Relaxed crystal structures

CsCd4As3 (P4/mmm), relaxed in PBE:
{"group": "P4/mmm", "cell": {"a": 4.58, "c": 11.047}, "sites": [["Cs", "1a", 0, 0, 0], ["Cd", "4i", 0, 0.5, 0.3383], ["As", "1b", 0, 0, 0.5], ["As", "2h", 0.5, 0.5, 0.2023]]}
